Relaxed structures from a DFT study of interstitial H in amorphous InGaZnO4

They can include metastable forms and reference structures, such as a clean host or a free molecule. Learned potentials proposed many of the starting structures, and made any amorphous part.

A periodic cell (Ga24HIn24O96Zn24, charge +1), relaxed in HSE06:
169
Lattice="12.9211 0 0 0 12.9211 0 0 0 12.9211" pbc="T T T"
O 3.606 12.3 0.046
Zn 11.882 5.272 0.129
O 8.326 3.661 0.279
Ga 8.869 6.897 0.262
O 9.06 11.491 0.257
In 3.729 4.716 0.471
O 2.869 6.761 0.493
Ga 9.997 0.083 0.616
O 5.929 7.814 0.603
Ga 4.13 8.175 0.817
O 1.249 11.257 0.853
O 11.441 9.731 1.018
O 5.826 4.876 1.085
O 6.458 1.493 1.151
O 3.462 2.463 1.297
In 7.5 9.9 1.312
O 0.533 2.599 1.449
O 9.633 1.668 1.453
In 12.129 7.864 1.509
Ga 12.51 11.086 1.528
Ga 7.936 2.458 1.642
O 12.903 5.923 1.579
O 11.487 12.646 1.616
O 3.697 9.694 1.702
O 8.131 6.498 1.904
In 11.482 2.707 2.043
Ga 6.225 6.468 2.009
In 2.932 11.555 2.025
Ga 2.018 3.181 2.308
Zn 1.696 6.53 2.321
Zn 4.899 1.501 2.36
O 2.851 4.853 2.384
O 4.534 7.274 2.625
O 0.928 8.45 2.635
O 6.136 10.05 2.85
O 10.82 4.44 2.871
O 8.807 9.98 2.988
O 3.752 0.107 3.128
Zn 9.433 5.71 3.134
O 10.756 7.346 3.156
O 8.115 2.958 3.364
O 12.557 10.969 3.386
Zn 12.254 5.437 3.679
In 4.207 9.176 3.679
O 4.954 2.813 3.757
In 11.283 12.599 3.827
O 11.574 1.768 3.936
O 6.224 5.855 3.932
Ga 9.813 8.714 3.888
Zn 3.961 5.945 3.966
Ga 0.849 9.71 3.97
O 2.512 10.61 4.001
O 9.167 0.206 4.061
O 1.884 2.748 4.077
O 1.051 6.069 4.208
Ga 7.225 9.739 4.278
Zn 9.604 2.149 4.367
In 6.611 3.844 4.374
O 8.134 8.166 4.634
Ga 3.528 3.005 4.895
O 8.706 5.351 4.994
In 2.938 12.711 5.002
O 0.93 0.222 5.141
O 3.326 7.666 5.104
Ga 7.406 6.643 5.188
Ga 7.875 12.733 5.247
In 0.22 2.413 5.33
O 5.496 9.437 5.318
O 10.585 9.459 5.375
O 6.122 0.156 5.505
O 12.028 4.311 5.489
O 3.852 4.722 5.459
Ga 1.547 7.253 5.455
O 0.543 8.806 5.619
O 7.768 10.877 5.656
O 11.277 12.316 5.868
O 3.581 1.58 6.073
O 9.561 2.701 6.206
O 6.399 3.429 6.346
In 10.121 4.694 6.462
In 9.79 11.058 6.478
Zn 4.693 7.991 6.563
In 5.61 11.178 6.635
O 3.562 11.602 6.621
Ga 12.902 12.604 6.64
O 6.513 6.88 6.782
In 11.748 8.553 6.896
In 5.671 1.597 6.996
O 1.595 3.567 6.973
O 8.661 12.844 6.986
Zn 0.086 4.9 7.061
O 10.598 6.824 7.084
O 0.031 1.438 7.235
O 1.273 6.463 7.161
In 3.022 5.1 7.292
Zn 6.647 4.989 7.429
Ga 9.092 1.622 7.558
Zn 2.289 10.722 7.677
O 0.459 11.176 7.654
Zn 2.378 1.95 7.758
O 3.92 6.851 7.974
O 5.473 9.602 8.032
O 8.597 5.104 8.058
O 10.71 10.104 8.053
O 11.519 4.323 8.225
O 5.771 12.616 8.227
Ga 9.346 6.761 8.418
Zn 6.664 8.136 8.392
O 4.368 2.064 8.546
O 7.552 1.975 8.553
Zn 12.057 2.362 8.593
Zn 1.69 7.692 8.734
O 2.743 9.292 8.824
O 10.326 1.507 8.892
O 8.46 8.288 8.908
O 12.695 8.343 8.97
O 2.143 0.525 9.12
O 5.968 4.906 9.185
Zn 7.346 0.113 9.273
O 3.105 4.418 9.299
In 12.395 10.435 9.43
Zn 9.414 9.857 9.504
In 4.188 0.178 9.551
Zn 7.943 3.722 9.573
Ga 4.393 9.542 9.572
In 4.445 6.277 9.923
O 8.932 11.828 9.932
O 11.964 12.502 9.935
In 4.844 3.366 10.104
Ga 11.299 4.492 10.063
O 10.186 6.395 10.074
Ga 10.286 0.225 10.174
O 5.518 8.114 10.208
Ga 0.82 0.015 10.298
O 12.772 3.145 10.279
O 2.248 6.673 10.427
In 1.448 4.619 10.52
O 4.141 11.168 10.457
O 9.686 3.773 10.602
O 1.103 11.118 10.567
H 9.45 6.234 10.701
O 10.856 9.553 10.818
In 11.798 7.637 10.94
O 12.494 5.594 11.041
O 6.562 12.901 11.124
O 4.378 1.585 11.228
O 6.744 3.209 11.182
O 4.791 5.021 11.602
Zn 7.905 11.613 11.646
O 9.947 1.002 11.845
Zn 6.716 8.221 11.797
O 1.008 0.902 11.879
O 7.762 6.204 11.851
Ga 1.989 7.59 12.005
O 3.304 8.919 12.016
In 2.378 10.749 12.057
Zn 5.222 11.655 12.078
Zn 6.243 1.574 12.153
Ga 9.7 2.89 12.206
O 2.125 3.679 12.217
Zn 0.207 2.63 12.319
O 0.322 8.158 12.329
Ga 6.786 4.698 12.372
O 6.567 10.351 12.378
In 2.842 1.44 12.574
Zn 10.127 9.852 12.604
O 8.545 8.693 12.816
O 11.357 3.4 12.89
O 10.691 6.863 12.884

A periodic cell (Ga24HIn24O96Zn24, charge +1), relaxed in r2SCAN:
169
Lattice="12.9211 0 0 0 12.9211 0 0 0 12.9211" pbc="T T T"
Zn 11.917 5.233 0.054
O 3.613 12.298 0.07
Ga 8.854 6.853 0.169
O 5.639 7.513 0.177
O 8.353 3.639 0.312
O 9.085 11.489 0.254
In 3.707 4.682 0.49
O 2.743 6.722 0.509
Ga 10.039 0.094 0.611
Ga 3.964 8.155 0.797
O 1.245 11.144 0.853
O 5.832 4.793 1.146
O 11.373 9.697 1.063
O 6.472 1.438 1.179
O 3.49 2.482 1.355
O 0.561 2.63 1.445
In 7.734 10.066 1.355
O 9.655 1.639 1.496
In 12.09 7.805 1.481
Ga 12.5 11.032 1.527
O 12.852 5.839 1.592
O 11.521 12.622 1.604
Ga 7.953 2.41 1.663
O 3.806 9.724 1.664
O 8.087 6.56 1.878
In 11.498 2.738 2.045
In 2.911 11.552 2.019
Ga 6.238 6.351 2.095
Zn 1.634 6.483 2.329
Zn 4.923 1.498 2.399
Ga 2.026 3.19 2.355
O 2.88 4.874 2.44
O 4.623 7.291 2.521
O 0.923 8.42 2.594
O 6.253 9.959 2.792
O 10.743 4.405 2.959
O 3.762 0.102 3.132
Zn 9.392 5.728 3.104
O 8.935 10.058 3.08
O 10.761 7.302 3.191
O 8.12 2.931 3.377
O 12.571 10.944 3.388
In 4.261 9.181 3.644
Zn 12.192 5.437 3.714
O 4.993 2.801 3.798
In 11.3 12.592 3.829
O 11.594 1.775 3.936
Zn 3.957 5.944 3.935
Ga 9.886 8.713 3.936
Ga 0.867 9.676 3.949
O 6.182 5.859 3.977
O 2.533 10.581 3.973
O 9.175 0.223 4.06
O 1.901 2.742 4.113
O 1.014 6.045 4.209
Ga 7.278 9.738 4.29
Zn 9.644 2.174 4.36
In 6.662 3.84 4.434
O 8.184 8.162 4.641
Ga 3.556 3.003 4.923
O 8.642 5.321 4.967
O 3.353 7.638 5.039
In 2.928 12.722 5.008
O 0.909 0.223 5.133
Ga 7.404 6.664 5.209
O 5.531 9.434 5.284
Ga 7.886 12.772 5.258
In 0.217 2.424 5.362
Ga 1.562 7.23 5.437
O 10.646 9.498 5.396
O 6.12 0.183 5.496
O 12.027 4.328 5.523
O 3.855 4.736 5.454
O 0.585 8.796 5.603
O 7.768 10.899 5.671
O 11.256 12.376 5.886
O 3.573 1.58 6.108
O 9.52 2.739 6.196
O 6.368 3.464 6.404
In 10.109 4.734 6.459
Zn 4.688 8.012 6.544
In 9.792 11.085 6.499
In 5.624 11.199 6.616
O 3.562 11.589 6.613
Ga 12.892 12.63 6.656
O 6.495 6.902 6.79
In 11.789 8.563 6.914
In 5.668 1.606 7.03
O 1.596 3.58 7.019
O 10.553 6.859 6.998
O 8.639 12.881 7.015
Zn 0.088 4.911 7.1
O 1.286 6.465 7.154
O 0.025 1.457 7.27
In 3.046 5.101 7.297
Zn 6.658 5.026 7.458
Ga 9.076 1.674 7.572
O 0.446 11.159 7.607
Zn 2.282 10.756 7.697
Zn 2.345 1.95 7.798
O 3.918 6.889 7.97
O 5.429 9.599 7.979
O 8.611 5.157 8.059
O 10.722 10.132 8.069
O 5.774 12.609 8.239
O 11.545 4.304 8.274
Ga 9.357 6.84 8.431
Zn 6.651 8.163 8.38
O 7.526 2.007 8.577
O 4.361 2.069 8.583
Zn 12.077 2.389 8.694
Zn 1.709 7.694 8.716
O 2.719 9.319 8.849
O 10.318 1.55 8.894
O 8.437 8.374 8.872
O 12.739 8.382 8.938
O 2.156 0.506 9.118
O 6.015 4.909 9.235
Zn 7.355 0.132 9.264
O 3.176 4.456 9.318
In 12.415 10.486 9.425
Ga 4.387 9.561 9.545
Zn 9.413 9.895 9.501
In 4.196 0.174 9.585
Zn 7.872 3.794 9.593
In 4.441 6.302 9.924
O 10.308 6.52 9.947
O 8.927 11.851 9.926
O 11.964 12.555 9.937
Ga 11.009 4.804 9.967
In 4.842 3.372 10.146
Ga 10.279 0.255 10.158
O 5.535 8.164 10.192
Ga 0.802 0.146 10.326
O 0.211 2.769 10.269
O 2.193 6.636 10.4
In 1.426 4.5 10.466
O 1.117 11.202 10.519
O 4.164 11.151 10.498
O 9.616 3.775 10.579
O 10.872 9.599 10.798
In 11.779 7.623 10.858
O 12.466 5.427 11.014
O 6.546 12.881 11.122
O 6.707 3.176 11.238
O 4.378 1.582 11.27
Zn 7.919 11.634 11.631
O 4.825 5.157 11.673
Zn 6.786 8.437 11.73
O 9.919 1.001 11.845
O 7.659 6.178 11.887
O 1.01 0.768 12.04
Ga 1.903 7.54 11.971
O 3.197 8.889 12.021
In 2.367 10.781 12.01
Zn 5.226 11.648 12.136
Zn 6.221 1.532 12.191
Ga 9.704 2.895 12.177
O 2.203 3.656 12.21
Zn 0.201 2.552 12.3
O 0.234 8.099 12.317
Ga 6.825 4.635 12.43
O 6.594 10.365 12.445
In 2.837 1.456 12.626
H 5.443 6.717 12.557
Zn 10.167 9.815 12.554
O 8.531 8.688 12.804
O 11.366 3.349 12.876
O 10.679 6.817 12.902

A periodic cell (Ga24HIn24O96Zn24, charge +1), relaxed in HSE06:
169
Lattice="12.9211 0 0 0 12.9211 0 0 0 12.9211" pbc="T T T"
Zn 11.894 5.251 0.055
O 3.604 12.287 0.065
Ga 8.839 6.865 0.179
O 5.618 7.51 0.164
O 8.342 3.604 0.302
O 9.086 11.494 0.262
In 3.697 4.692 0.482
O 2.742 6.728 0.512
Ga 10.046 0.094 0.614
Ga 3.963 8.15 0.808
O 1.251 11.161 0.866
O 11.395 9.701 1.044
O 5.814 4.798 1.129
O 6.471 1.438 1.184
O 3.472 2.462 1.349
O 0.551 2.638 1.446
In 7.728 10.086 1.362
O 9.66 1.632 1.507
In 12.076 7.811 1.485
Ga 12.507 11.032 1.536
O 12.834 5.857 1.593
O 11.519 12.613 1.606
Ga 7.959 2.395 1.67
O 3.804 9.708 1.688
O 8.078 6.533 1.877
In 11.498 2.742 2.045
In 2.921 11.535 2.023
Ga 6.238 6.327 2.108
Ga 2.024 3.182 2.347
Zn 1.616 6.483 2.322
Zn 4.911 1.493 2.401
O 2.871 4.866 2.422
O 4.642 7.285 2.531
O 0.895 8.426 2.596
O 6.255 9.991 2.792
O 10.754 4.402 2.95
O 3.76 0.08 3.134
Zn 9.399 5.724 3.113
O 8.928 10.055 3.078
O 10.747 7.313 3.183
O 8.108 2.932 3.38
O 12.565 10.952 3.392
Zn 12.196 5.444 3.714
In 4.261 9.18 3.654
O 4.971 2.799 3.801
In 11.291 12.599 3.814
O 11.598 1.771 3.928
Zn 3.947 5.935 3.939
Ga 9.864 8.708 3.936
Ga 0.857 9.679 3.948
O 6.195 5.824 3.98
O 2.526 10.568 3.967
O 9.178 0.225 4.07
O 1.891 2.753 4.111
O 1.02 6.059 4.209
Ga 7.27 9.746 4.287
Zn 9.642 2.176 4.369
In 6.641 3.813 4.434
O 8.154 8.155 4.608
Ga 3.539 3.006 4.93
O 8.668 5.333 4.981
O 3.353 7.641 5.038
In 2.933 12.729 5.004
O 0.932 0.236 5.145
Ga 7.411 6.651 5.203
O 5.527 9.45 5.277
Ga 7.899 12.762 5.27
In 0.21 2.423 5.351
Ga 1.563 7.238 5.439
O 10.618 9.466 5.409
O 6.143 0.185 5.524
O 12.025 4.323 5.52
O 3.841 4.732 5.465
O 0.572 8.794 5.603
O 7.777 10.895 5.669
O 11.277 12.337 5.854
O 3.582 1.581 6.107
O 9.531 2.736 6.208
O 6.371 3.456 6.4
In 10.114 4.727 6.47
Zn 4.697 8.003 6.538
In 9.807 11.075 6.484
In 5.622 11.208 6.614
O 3.57 11.585 6.585
Ga 12.891 12.64 6.644
O 6.505 6.9 6.78
In 11.779 8.554 6.913
In 5.669 1.609 7.036
O 1.606 3.58 7.021
O 10.569 6.849 7.013
O 8.674 12.868 7.008
Zn 0.094 4.904 7.09
O 12.916 1.468 7.244
O 1.297 6.466 7.15
In 3.04 5.104 7.306
Zn 6.665 5.023 7.46
Ga 9.096 1.658 7.576
O 0.456 11.197 7.627
Zn 2.28 10.749 7.66
Zn 2.362 1.956 7.799
O 3.938 6.869 7.968
O 5.455 9.609 7.97
O 8.617 5.156 8.062
O 10.733 10.138 8.057
O 5.763 12.614 8.242
O 11.548 4.312 8.272
Ga 9.371 6.829 8.44
Zn 6.668 8.168 8.373
O 7.547 1.995 8.572
O 4.374 2.072 8.588
Zn 12.084 2.397 8.692
Zn 1.705 7.699 8.723
O 2.741 9.313 8.801
O 10.332 1.533 8.902
O 8.454 8.364 8.865
O 12.737 8.394 8.931
O 2.16 0.518 9.129
O 6.005 4.902 9.23
Zn 7.346 0.132 9.272
O 3.165 4.458 9.322
In 12.417 10.483 9.417
Ga 4.394 9.572 9.516
Zn 9.429 9.893 9.49
In 4.193 0.185 9.585
Zn 7.882 3.783 9.598
In 4.45 6.304 9.918
O 10.329 6.514 9.947
O 8.928 11.853 9.939
Ga 11.033 4.799 9.973
O 11.97 12.539 9.957
In 4.831 3.382 10.146
Ga 10.289 0.245 10.167
O 5.524 8.174 10.182
Ga 0.814 0.109 10.325
O 0.187 2.833 10.274
O 2.202 6.647 10.405
In 1.434 4.519 10.486
O 1.117 11.177 10.528
O 4.162 11.155 10.474
O 9.634 3.772 10.58
O 10.874 9.593 10.797
In 11.781 7.628 10.854
O 12.474 5.444 11.023
O 6.545 12.893 11.133
O 6.688 3.189 11.235
O 4.369 1.587 11.264
Zn 7.92 11.656 11.647
O 4.805 5.166 11.664
Zn 6.751 8.464 11.748
O 9.932 0.999 11.851
O 7.66 6.168 11.902
O 1.024 0.785 12.012
Ga 1.903 7.546 11.977
In 2.357 10.784 12.026
O 3.178 8.904 12.05
Zn 5.218 11.647 12.111
Zn 6.216 1.547 12.194
Ga 9.712 2.894 12.176
O 2.21 3.662 12.214
Zn 0.196 2.558 12.291
O 0.229 8.082 12.308
Ga 6.827 4.632 12.435
O 6.596 10.381 12.453
In 2.84 1.453 12.618
H 5.429 6.709 12.556
Zn 10.161 9.802 12.559
O 8.512 8.697 12.828
O 11.36 3.356 12.885
O 10.661 6.833 12.911

A periodic cell (Ga24HIn24O96Zn24, charge +1), relaxed in r2SCAN:
169
Lattice="12.9211 0 0 0 12.9211 0 0 0 12.9211" pbc="T T T"
O 11.394 3.378 0.019
Zn 11.924 5.255 0.128
Ga 8.866 6.847 0.139
O 3.605 12.32 0.062
O 9.037 11.471 0.249
O 8.304 3.652 0.258
In 3.716 4.71 0.479
O 2.833 6.751 0.487
Ga 9.985 0.053 0.617
O 5.943 7.872 0.613
Ga 4.111 8.176 0.804
O 1.224 11.252 0.834
O 6.444 1.493 1.11
O 5.811 4.863 1.096
O 11.373 9.725 1.072
O 3.496 2.49 1.32
In 7.433 9.798 1.273
O 9.63 1.688 1.389
O 0.59 2.562 1.434
In 12.093 7.842 1.511
Ga 12.487 11.072 1.52
Ga 7.919 2.446 1.634
O 12.875 5.88 1.639
O 11.483 12.654 1.623
O 3.665 9.7 1.682
O 8.136 6.479 1.832
Ga 6.229 6.475 1.994
In 2.901 11.568 2.028
In 11.533 2.684 2.053
Ga 2.036 3.177 2.336
Zn 1.674 6.522 2.347
Zn 4.916 1.504 2.363
O 2.849 4.864 2.41
O 4.513 7.269 2.59
O 0.916 8.435 2.634
O 8.771 9.914 2.941
O 6.095 10.042 2.852
O 10.758 4.359 2.956
O 3.741 0.131 3.126
Zn 9.399 5.679 3.085
O 10.748 7.282 3.191
O 8.096 2.923 3.357
O 12.566 10.969 3.385
Zn 12.207 5.428 3.691
In 4.184 9.17 3.671
O 5.002 2.79 3.785
O 11.597 1.763 3.949
Zn 3.95 5.943 3.935
O 6.213 5.886 3.912
Ga 9.812 8.689 3.872
In 11.305 12.591 3.855
O 9.185 0.225 4.029
Ga 0.838 9.697 3.976
O 2.498 10.615 4.007
O 1.911 2.727 4.1
O 1.022 6.038 4.221
Zn 9.638 2.196 4.318
Ga 7.218 9.715 4.251
In 6.646 3.875 4.406
O 8.15 8.164 4.67
Ga 3.563 2.996 4.905
O 8.636 5.286 4.985
In 2.924 12.714 5.006
O 0.903 0.226 5.148
O 3.307 7.645 5.081
Ga 7.397 6.646 5.19
Ga 7.872 12.742 5.191
O 5.486 9.39 5.333
O 10.605 9.478 5.331
In 0.231 2.425 5.357
O 3.87 4.73 5.434
Ga 1.523 7.244 5.445
O 6.12 0.176 5.468
O 12.036 4.313 5.502
O 0.527 8.8 5.621
O 7.749 10.881 5.604
O 11.246 12.357 5.916
O 3.582 1.58 6.105
O 9.541 2.704 6.17
O 6.355 3.475 6.396
In 10.12 4.701 6.468
Zn 4.689 7.973 6.538
In 9.769 11.036 6.47
In 5.626 11.184 6.607
O 3.571 11.599 6.618
Ga 12.889 12.619 6.669
O 6.516 6.856 6.796
In 11.707 8.508 6.89
In 5.676 1.6 6.998
O 1.608 3.581 6.998
O 10.47 6.814 7.026
O 8.622 12.812 6.966
Zn 0.081 4.901 7.091
O 1.258 6.468 7.164
O 0.053 1.45 7.281
In 3.027 5.132 7.259
Zn 6.77 4.985 7.445
Ga 9.125 1.574 7.495
O 0.462 11.176 7.648
Zn 2.294 10.757 7.699
Zn 2.358 1.948 7.762
O 3.905 6.896 7.955
O 5.572 9.673 8.072
O 10.665 10.068 8.052
O 11.525 4.297 8.224
O 8.61 5.02 8.175
O 5.765 12.643 8.206
Zn 6.68 8.135 8.366
O 7.581 1.934 8.519
O 4.399 2.142 8.571
Zn 12.051 2.374 8.642
Ga 9.406 6.698 8.562
Zn 1.668 7.758 8.687
O 2.787 9.314 8.814
O 10.309 1.505 8.877
O 12.706 8.367 8.918
O 8.44 8.212 9.006
O 2.177 0.535 9.116
Zn 7.378 0.053 9.22
O 5.977 5.206 9.231
O 3.161 4.518 9.3
In 12.374 10.435 9.416
Zn 9.391 9.802 9.527
In 4.229 0.221 9.581
Zn 8.221 3.464 9.586
Ga 4.437 9.608 9.561
H 6.681 5.458 9.853
O 8.931 11.807 9.91
O 11.975 12.52 9.882
In 4.257 6.425 9.99
O 10.446 6.357 9.99
Ga 11.285 4.641 10.067
Ga 10.287 0.208 10.159
In 4.807 3.42 10.154
O 5.495 8.14 10.206
Ga 0.831 0.019 10.277
O 12.797 3.146 10.283
O 2.156 6.729 10.419
In 1.448 4.605 10.503
O 1.113 11.116 10.535
O 4.14 11.201 10.483
O 9.792 3.695 10.658
O 10.861 9.583 10.825
In 11.769 7.619 10.936
O 6.756 3.254 11.081
O 6.562 12.912 11.082
O 12.587 5.566 11.164
O 4.391 1.62 11.264
O 4.775 5.065 11.59
Zn 7.898 11.601 11.627
O 9.964 0.962 11.837
O 7.625 6.206 11.813
Zn 6.718 8.179 11.751
O 1.002 0.885 11.875
Ga 1.919 7.608 12.035
O 3.285 8.896 12.006
In 2.387 10.756 12.041
Zn 6.266 1.59 12.11
Zn 5.225 11.689 12.114
O 2.175 3.652 12.19
Zn 0.201 2.619 12.28
Ga 9.746 2.842 12.275
O 6.544 10.358 12.347
Ga 6.787 4.668 12.399
O 0.264 8.203 12.361
In 2.828 1.454 12.606
Zn 10.109 9.845 12.602
O 8.534 8.66 12.73
O 10.696 6.831 12.913

A periodic cell (Ga24HIn24O96Zn24, charge +1), relaxed in HSE06:
169
Lattice="12.9211 0 0 0 12.9211 0 0 0 12.9211" pbc="T T T"
O 11.393 3.383 0.021
Zn 11.912 5.269 0.122
Ga 8.857 6.857 0.148
O 3.597 12.309 0.06
O 8.301 3.623 0.248
O 9.061 11.482 0.244
In 3.706 4.721 0.466
O 2.836 6.758 0.486
Ga 10.002 0.06 0.612
O 5.928 7.868 0.622
Ga 4.103 8.177 0.822
O 1.232 11.252 0.848
O 6.446 1.497 1.118
O 5.793 4.868 1.07
O 11.395 9.725 1.057
O 3.48 2.469 1.316
In 7.424 9.797 1.286
O 9.64 1.681 1.402
O 0.576 2.577 1.44
In 12.081 7.846 1.515
Ga 12.494 11.07 1.529
Ga 7.93 2.432 1.638
O 12.858 5.897 1.636
O 11.488 12.645 1.622
O 3.665 9.688 1.715
O 8.124 6.458 1.826
Ga 6.221 6.463 1.991
In 2.906 11.552 2.034
In 11.529 2.697 2.053
Ga 2.035 3.171 2.329
Zn 1.658 6.522 2.337
Zn 4.907 1.499 2.367
O 2.841 4.857 2.388
O 4.522 7.262 2.606
O 0.891 8.439 2.638
O 10.765 4.364 2.947
O 8.761 9.916 2.943
O 6.094 10.032 2.859
O 3.743 0.105 3.131
Zn 9.4 5.681 3.092
O 10.729 7.298 3.177
O 8.09 2.927 3.357
O 12.559 10.976 3.389
Zn 12.211 5.433 3.689
In 4.185 9.166 3.685
O 4.984 2.79 3.788
In 11.293 12.6 3.835
O 11.599 1.76 3.939
Zn 3.938 5.929 3.935
O 6.223 5.854 3.908
Ga 9.791 8.689 3.873
O 9.184 0.226 4.037
Ga 0.829 9.7 3.976
O 2.491 10.605 4.008
O 1.904 2.74 4.097
O 1.028 6.048 4.218
Zn 9.634 2.194 4.33
Ga 7.211 9.719 4.259
In 6.631 3.852 4.402
O 8.123 8.154 4.641
Ga 3.549 2.998 4.912
O 8.655 5.296 4.998
In 2.932 12.712 5.004
O 3.302 7.648 5.078
O 0.931 0.24 5.16
Ga 7.398 6.632 5.178
Ga 7.882 12.732 5.204
In 0.227 2.422 5.346
O 5.477 9.405 5.341
O 10.578 9.451 5.345
O 3.858 4.726 5.446
Ga 1.519 7.25 5.444
O 6.138 0.172 5.498
O 12.034 4.305 5.497
O 0.511 8.795 5.618
O 7.757 10.878 5.607
O 11.27 12.32 5.878
O 3.592 1.579 6.102
O 9.55 2.704 6.184
O 6.366 3.463 6.388
In 10.127 4.698 6.472
Zn 4.69 7.953 6.524
In 9.785 11.034 6.458
In 5.625 11.19 6.617
O 3.579 11.598 6.603
Ga 12.89 12.628 6.655
O 6.521 6.855 6.783
In 11.698 8.507 6.892
In 5.674 1.602 7.003
O 1.614 3.579 6.993
O 10.494 6.805 7.036
O 8.658 12.806 6.955
Zn 0.086 4.894 7.077
O 1.265 6.469 7.159
O 0.021 1.46 7.255
In 3.015 5.132 7.263
Zn 6.776 4.984 7.439
Ga 9.138 1.564 7.501
Zn 2.293 10.761 7.685
O 0.468 11.212 7.666
Zn 2.374 1.954 7.759
O 3.918 6.873 7.95
O 10.677 10.081 8.042
O 5.608 9.695 8.084
O 11.53 4.304 8.223
O 8.614 5.026 8.174
O 5.757 12.656 8.214
Zn 6.697 8.143 8.354
O 7.601 1.927 8.522
O 4.41 2.147 8.577
Zn 12.05 2.384 8.638
Ga 9.42 6.694 8.561
Zn 1.663 7.765 8.692
O 2.812 9.308 8.777
O 10.321 1.487 8.879
O 12.706 8.386 8.911
O 8.458 8.21 8.988
O 2.18 0.544 9.12
Zn 7.367 0.06 9.241
O 5.966 5.188 9.222
O 3.14 4.513 9.299
In 12.378 10.441 9.414
Ga 4.446 9.615 9.543
Zn 9.407 9.804 9.516
In 4.223 0.23 9.579
Zn 8.224 3.469 9.587
H 6.656 5.437 9.851
O 8.929 11.813 9.923
O 11.978 12.508 9.915
In 4.255 6.423 9.977
O 10.464 6.36 9.985
Ga 11.296 4.644 10.063
Ga 10.291 0.203 10.167
In 4.79 3.426 10.159
O 5.478 8.141 10.205
Ga 0.838 0.013 10.276
O 12.81 3.16 10.278
O 2.167 6.737 10.423
In 1.452 4.612 10.519
O 1.12 11.114 10.536
O 4.141 11.207 10.465
O 9.802 3.696 10.652
O 10.866 9.576 10.821
In 11.768 7.621 10.938
O 6.738 3.268 11.081
O 6.561 12.918 11.101
O 12.592 5.568 11.16
O 4.382 1.622 11.257
O 4.746 5.07 11.571
Zn 7.898 11.615 11.649
O 9.974 0.971 11.84
O 7.621 6.207 11.826
Zn 6.697 8.18 11.766
O 1.021 0.891 11.866
Ga 1.924 7.616 12.036
O 3.264 8.919 12.04
In 2.374 10.768 12.05
Zn 6.26 1.603 12.114
Zn 5.22 11.68 12.097
O 2.177 3.657 12.195
Zn 0.206 2.62 12.281
Ga 9.757 2.847 12.266
Ga 6.797 4.665 12.403
O 0.261 8.182 12.351
O 6.549 10.366 12.372
In 2.835 1.445 12.602
Zn 10.11 9.841 12.606
O 8.524 8.666 12.754
O 10.683 6.841 12.91
